Relaxed structures: amorphous SiO2/HfO2 with an oxide layer of 75% In and 25% Nb

Each slab has the added oxide between SiO2 below and HfO2 above. Learned potentials melted, quenched and relaxed it. DFT then relaxed only its middle, for up to 12 steps.

A slab (Hf24In6Nb2O110Si24), relaxed in r2SCAN:
166
Lattice="10.5 0 0 0 10.5 0 0 0 29" pbc="T T F"
O 8.124 0.929 5.141
O 9.106 3.44 5.341
O 7.974 6.078 5.285
O 0.269 1.223 5.413
O 7.489 8.835 5.358
O 5.513 0.102 5.454
Si 9.298 1.867 5.779
Si 7.098 10.354 5.802
O 2.879 0.58 5.953
O 4.642 2.486 6.045
Si 7.268 7.373 6.038
Si 8.251 4.642 6.063
O 5.643 7.14 6.078
O 1.047 9.253 6.217
Si 1.318 0.357 6.333
Si 4.408 0.924 6.337
O 6.774 4.021 6.263
O 4.247 4.987 6.3
O 2.831 7.26 6.397
Si 5.257 3.793 6.732
Si 4.265 6.544 6.72
Si 1.547 7.996 7.123
O 7.22 0.104 7.414
O 9.171 1.807 7.399
O 0.276 7.023 7.406
O 9.016 5.047 7.452
O 8.074 7.434 7.472
O 4.71 0.629 7.927
O 1.049 0.831 7.87
Si 9.333 6.546 8.026
O 5.75 8.758 8.231
O 5.366 3.629 8.344
O 4.401 6.579 8.342
O 2.059 8.61 8.531
Si 6.03 10.327 8.468
Si 10.263 1.562 8.551
O 2.837 3.448 8.904
O 0.226 2.976 9.189
Si 5.348 7.538 9.267
Si 4.34 3.531 9.535
O 9.297 6.618 9.616
O 9.527 0.614 9.654
O 6.712 6.851 9.827
Si 1.619 3.171 9.987
O 6.162 0.164 10.051
Si 1.735 8.591 10.099
O 0.153 8.807 10.204
O 4.912 2.363 10.445
Si 8.113 7.265 10.512
O 4.368 4.781 10.574
O 4.633 7.964 10.662
O 8.218 8.904 10.689
Si 9.539 9.856 10.658
O 1.96 1.908 10.872
O 2.163 7.238 10.919
O 2.532 9.725 10.883
O 1.507 4.403 11.101
Si 5.676 1.194 11.227
Si 3.512 7.578 11.773
O 8.332 6.607 11.961
O 10 10.44 12.135
In 1.608 0.425 12.188
O 6.904 1.557 12.177
Si 4.517 4.684 12.17
O 4.439 0.853 12.301
O 3.939 6.146 12.597
Si 1.651 3.982 12.651
O 3.356 3.439 12.789
O 5.906 4.34 12.777
O 0.509 2.823 12.963
O 3.398 8.476 13.119
Si 3.825 1.811 13.444
In 6.803 2.852 13.833
O 1.491 5.049 13.809
Nb 8.673 6.554 13.822
O 2.443 1.165 13.946
O 9.072 4.518 13.994
O 9.576 8.267 13.968
In 8.996 10.348 13.994
O 8.735 1.944 14.073
Si 9.882 3.095 14.101
O 7.087 6.769 14.451
O 4.9 2.082 14.617
In 3.696 7.167 14.666
O 7.215 9.833 14.921
O 0.175 10.289 15.346
O 7.012 4.138 15.536
O 3.95 5.246 15.453
O 10.471 3.113 15.603
O 1.872 7.145 15.642
O 9.581 6.464 15.722
Hf 0.238 8.156 15.789
In 1.87 4.799 15.896
O 5.267 7.568 16.033
O 2.449 2.828 16.38
Hf 8.854 4.619 16.404
Nb 6.308 9.118 16.353
Hf 1.154 1.246 16.52
Hf 5.607 5.23 16.59
In 4.265 1.793 16.677
O 5.363 0.028 17.078
O 2.709 0.288 17.265
O 5.169 3.489 17.418
O 0.476 4.941 17.521
O 8.577 3.145 17.614
O 7.479 5.633 17.606
O 0.29 8.683 17.648
O 7.555 8.783 17.669
O 0.227 1.448 18.209
O 4.362 5.589 18.36
O 4.108 8.421 18.363
O 7.712 0.998 18.955
O 4.146 1.764 18.992
Hf 9.199 2.224 19.099
Hf 3.833 10.277 19.078
Hf 4.344 3.692 19.32
Hf 0.719 5.227 19.474
Hf 0.554 8.373 19.516
Hf 7.514 9.7 19.47
Hf 7.681 5.807 19.626
O 9.654 6.679 19.57
O 1.954 6.838 19.577
Hf 4.187 7.056 19.655
O 6.253 7.088 19.814
O 2.414 4.146 20.002
O 9.432 4.088 20.039
O 2.254 9.49 20.046
O 6.104 4.259 20.08
O 9.393 9.387 20.107
O 5.637 9.7 20.078
O 0.631 0.315 21.717
O 4.131 0.322 21.713
O 7.631 0.323 21.715
O 0.635 5.565 21.721
O 4.132 5.574 21.718
O 7.631 5.575 21.721
O 0.634 3.039 21.911
O 4.133 3.048 21.914
O 7.635 3.049 21.909
O 0.632 8.289 21.902
O 4.133 8.296 21.916
O 7.631 8.296 21.914
Hf 2.382 4.161 22.203
Hf 5.884 4.165 22.199
Hf 9.386 4.163 22.202
Hf 2.381 9.41 22.195
Hf 5.882 9.413 22.201
Hf 9.383 9.412 22.196
Hf 0.632 1.572 23.302
Hf 4.131 1.575 23.299
Hf 7.633 1.579 23.298
Hf 0.632 6.827 23.3
Hf 4.131 6.825 23.305
Hf 7.632 6.828 23.305
O 2.381 0.28 23.667
O 5.879 0.285 23.67
O 9.381 0.282 23.669
O 2.38 2.721 23.731
O 5.885 2.725 23.724
O 9.383 2.724 23.728
O 2.385 5.532 23.675
O 5.88 5.534 23.673
O 9.383 5.534 23.674
O 2.377 7.974 23.726
O 5.882 7.976 23.733
O 9.386 7.976 23.725

A slab (Hf24In6Nb2O110Si24), relaxed in r2SCAN:
166
Lattice="10.5 0 0 0 10.5 0 0 0 29" pbc="T T F"
O 4.651 5.591 5.137
O 7.371 4.934 5.165
O 1.428 1.684 5.412
O 9.384 2.866 5.407
O 2.756 3.813 5.373
O 6.246 7.569 5.351
O 9.777 0.232 5.676
Si 6.162 5.963 5.654
O 4.251 1.66 5.839
Si 10.389 1.69 5.98
O 6.855 2.518 6.016
Si 8.045 3.649 5.993
Si 3.29 5.213 5.956
O 2.093 6.323 5.968
O 6.211 10.37 5.978
Si 2.782 2.344 6.061
O 8.3 8.687 6.125
O 0.492 8.458 6.315
Si 6.706 8.83 6.298
Si 5.757 1.38 6.452
Si 9.676 9.382 6.56
Si 1.117 7.121 7.006
O 6.214 5.723 7.259
O 8.59 4.231 7.433
O 3.717 4.89 7.486
O 10.267 6.33 7.492
O 10.495 1.789 7.612
O 2.528 2.356 7.68
O 6.161 8.542 7.794
O 5.701 1.542 8.065
O 9.468 9.701 8.131
O 0.676 4.146 8.297
Si 9.78 4.975 8.258
Si 5.046 5.304 8.291
O 2.06 7.514 8.277
Si 1.121 2.605 8.454
O 5.618 3.973 9.128
Si 5.235 8.184 9.078
O 4.801 6.613 9.187
O 3.862 9.053 9.226
Si 5.842 2.363 9.464
Si 2.354 8.518 9.5
Si 10.139 9.615 9.577
O 1.272 9.744 9.551
O 9.159 5.523 9.677
O 1.532 2.381 9.988
O 9.861 8.091 9.982
O 7.241 1.784 10.158
O 6.145 8.481 10.336
O 9.42 0.22 10.512
O 4.718 1.966 10.565
Si 9.341 6.771 10.722
O 2.241 7.623 10.847
O 2.117 4.943 10.923
Si 8.109 0.873 11.226
Si 1.669 3.388 11.27
Si 1.628 6.331 11.594
O 8.059 7.261 11.574
O 0.022 6.371 11.743
Si 6.866 8.365 11.75
O 0.209 3.412 11.856
O 7.275 10.024 11.895
Si 4.223 1.918 12.104
O 2.91 2.881 12.227
O 3.781 0.391 12.477
O 8.384 1.648 12.59
O 6.014 7.991 13.013
O 2.143 6.447 13.145
O 5.394 2.286 13.195
In 9.701 3.104 13.513
O 7.985 4.279 13.715
O 2.402 9.036 13.748
In 6.559 0.368 13.835
Si 3.422 10.279 13.957
O 5.099 5.147 14.271
Si 1.908 7.623 14.351
O 1.264 3.877 14.506
Nb 6.479 3.74 14.563
In 3.052 4.935 14.605
O 4.839 9.787 14.622
O 8.208 10.036 14.804
O 2.686 0.889 14.855
In 5.284 7.495 14.894
O 0.408 7.585 14.875
O 7.087 1.894 15.201
O 10.178 1.993 15.213
O 3.163 7.037 15.28
In 9.05 8.266 15.582
Hf 1.667 2.321 15.71
O 6.992 7.826 15.983
Hf 8.702 0.99 16.179
O 3.252 3.57 16.19
O 6.851 4.258 16.23
O 10.133 9.927 16.625
O 1.245 2.42 17.683
O 8.739 2.484 17.75
O 9.133 7.836 17.712
O 7.94 0.067 17.822
O 4.79 7.779 17.775
In 6.609 8.96 17.789
O 5.187 2.654 18.023
O 5.106 5.146 18.049
O 1.65 7.862 17.961
O 4.962 10.356 18.025
O 1.565 4.963 18.099
O 8.679 5.056 18.126
O 1.754 10.334 18.076
Hf 3.498 3.888 18.207
Hf 6.827 3.932 18.281
Nb 0.136 9.03 18.275
Hf 10.314 3.827 18.456
Hf 3.382 9.092 18.472
O 6.92 7.635 19.389
Hf 5.151 1.226 19.494
Hf 8.442 1.18 19.512
Hf 1.576 1.265 19.505
Hf 1.645 6.43 19.538
Hf 5.119 6.55 19.491
Hf 8.65 6.574 19.47
O 3.229 2.401 19.56
O 6.95 2.476 19.73
O 10.325 2.39 19.838
O 10.416 7.679 19.782
O 10.275 10.32 19.75
O 3.369 5.151 19.945
O 3.355 7.671 19.887
O 6.839 5.191 19.961
O 10.383 5.156 20.018
O 3.359 10.424 20.039
O 6.809 10.465 20.054
O 1.598 1.055 21.646
O 5.092 1.053 21.64
O 8.601 1.056 21.638
O 1.598 6.303 21.642
O 5.095 6.304 21.642
O 8.599 6.307 21.64
O 1.596 3.781 21.836
O 5.093 3.783 21.831
O 8.595 3.785 21.833
O 1.598 9.03 21.834
O 5.094 9.033 21.838
O 8.598 9.036 21.834
Hf 3.344 4.902 22.127
Hf 6.845 4.902 22.126
Hf 10.345 4.901 22.126
Hf 6.846 10.15 22.125
Hf 3.346 10.151 22.131
Hf 10.349 10.152 22.127
Hf 1.595 2.317 23.228
Hf 5.094 2.316 23.221
Hf 8.595 2.315 23.221
Hf 1.596 7.566 23.225
Hf 5.096 7.565 23.226
Hf 8.597 7.568 23.222
O 3.347 1.028 23.6
O 6.847 1.026 23.591
O 10.346 1.027 23.598
O 6.843 3.466 23.647
O 3.345 6.277 23.598
O 6.847 6.277 23.594
O 10.346 6.278 23.594
O 3.346 3.469 23.654
O 10.343 3.468 23.651
O 3.344 8.718 23.658
O 6.846 8.718 23.651
O 10.346 8.72 23.652

A slab (Hf24In6Nb2O110Si24), relaxed in r2SCAN:
166
Lattice="10.5 0 0 0 10.5 0 0 0 29" pbc="T T F"
O 0.847 8.879 5.114
O 0.932 1.259 5.33
O 0.265 6.257 5.441
O 2.784 7.264 5.457
Si 1.23 7.497 5.885
O 1.045 3.868 6.035
Si 0.783 10.255 5.966
O 8.918 4.305 6.104
O 5.348 8.243 6.067
O 4.71 5.647 6.194
Si 10.377 4.962 6.348
Si 4.135 7.156 6.314
Si 1.398 2.364 6.459
O 9.794 10.191 6.562
O 8.168 1.87 6.685
O 2.973 2.084 6.761
O 4.761 0.127 6.851
O 6.418 3.913 6.882
O 2.071 10.156 6.984
Si 7.937 3.423 7.058
Si 5.804 9.42 7.135
O 7.31 9.97 7.067
Si 8.584 0.428 7.309
Si 3.33 0.616 7.39
Si 5.347 4.935 7.51
O 1.03 7.616 7.514
O 0.608 2.029 7.84
O 10.328 5.417 7.91
O 3.703 7.353 7.872
O 4.253 4.157 8.419
O 5.888 6.121 8.532
O 8.192 3.64 8.632
O 5.713 8.797 8.639
Si 0.256 6.779 8.679
O 9.165 0.664 8.831
Si 4.938 7.411 8.929
O 3.46 0.611 8.998
Si 10.475 1.505 9.232
O 9.541 7.557 9.43
O 1.44 6.53 9.797
O 2.485 2.767 9.931
Si 3.79 3.731 9.924
O 1.038 0.593 10.027
Si 8.411 3.137 10.132
Si 2.547 1.168 10.219
O 9.956 2.658 10.24
O 4.179 7.389 10.322
O 7.343 2.011 10.493
O 4.921 2.866 10.678
Si 2.829 6.547 10.701
O 7.679 9.101 10.711
O 3.358 5.018 10.777
Si 8.88 8.041 10.844
O 8.134 4.298 11.183
Si 6.024 1.967 11.444
O 5.753 0.349 11.467
O 8.191 6.791 11.593
O 2.963 0.84 11.753
O 10.024 8.558 11.909
Si 6.909 9.823 11.968
O 2.486 7.191 12.104
Si 8.506 5.385 12.262
O 8.13 0.27 12.624
O 10.114 5.294 12.628
In 0.705 7.035 12.878
O 6.19 2.5 12.956
O 6.377 8.838 13.108
Si 2.274 1.082 13.212
O 1.225 2.292 13.165
In 9.822 10.027 13.54
O 7.646 5.235 13.637
O 1.46 10.177 13.636
In 0.567 3.94 14.14
In 7.401 1.507 14.232
O 9.062 3.012 14.173
O 1.83 5.679 14.334
O 3.425 1.414 14.358
O 0.187 8.275 14.585
O 3.202 8.452 14.578
Si 8.279 4.292 14.806
In 5.422 8.802 14.913
O 4.041 4.353 15.008
Si 1.721 8.994 15.092
O 4.971 6.772 15.233
O 8.796 0.249 15.264
O 9.565 5.173 15.37
O 6.074 0.26 15.544
Nb 3.22 6.367 15.486
Nb 3.65 2.776 15.69
O 7.177 3.662 15.805
O 1.876 3.242 16.067
In 9.216 7.095 16.052
O 1.466 10.239 16.083
O 7.438 8.228 16.229
O 1.859 7.68 16.259
Hf 7.579 10.431 16.906
O 4.792 2.697 17.281
O 2.901 5.667 17.352
O 8.034 5.731 17.515
O 4.936 8.5 17.509
O 10.112 8.14 17.596
O 10.486 2.246 17.712
Hf 6.72 3.834 17.776
O 5.551 5.521 17.85
O 9.371 0.048 17.898
Hf 0.977 0.303 17.871
O 0.33 5.452 17.916
O 7.437 1.761 17.974
Hf 6.633 7.33 18.036
Hf 1.352 3.695 18.106
Hf 1.435 7.218 18.189
O 2.434 1.649 18.273
O 2.135 9.271 18.588
O 7.336 9.303 18.622
Hf 9.17 1.985 19.175
O 8.13 3.808 19.241
Hf 4.114 5.501 19.249
Hf 4.04 8.895 19.232
Hf 4.126 2.111 19.251
Hf 9.256 5.524 19.263
Hf 9.21 8.903 19.307
O 2.876 3.876 19.393
O 2.898 7.086 19.545
O 8.079 7.161 19.546
O 4.844 0.264 19.637
O 5.423 3.675 19.683
O 0.015 0.252 19.842
O 0.078 3.672 19.77
O 0.108 7.244 19.828
O 5.375 7.271 19.768
O 4.137 1.984 21.411
O 9.384 1.982 21.407
O 4.132 5.476 21.413
O 9.381 5.476 21.415
O 4.135 8.975 21.414
O 9.383 8.973 21.413
O 1.409 1.978 21.608
O 6.661 1.977 21.603
O 1.407 5.477 21.616
O 6.658 5.476 21.61
O 1.409 8.975 21.611
O 6.659 8.976 21.608
Hf 0.297 0.227 21.895
Hf 5.547 0.227 21.897
Hf 0.294 3.727 21.9
Hf 5.544 3.726 21.896
Hf 0.294 7.226 21.903
Hf 5.544 7.224 21.897
Hf 2.882 1.977 22.995
Hf 8.131 1.977 22.992
Hf 2.88 5.475 23
Hf 8.129 5.475 22.998
Hf 2.88 8.975 22.998
Hf 8.13 8.975 22.996
O 1.734 0.228 23.421
O 4.175 0.229 23.367
O 6.984 0.228 23.421
O 9.423 0.229 23.362
O 1.732 3.725 23.427
O 4.173 3.726 23.369
O 6.982 3.725 23.421
O 9.423 3.725 23.372
O 1.732 7.229 23.431
O 4.172 7.226 23.368
O 6.981 7.227 23.424
O 9.422 7.226 23.373
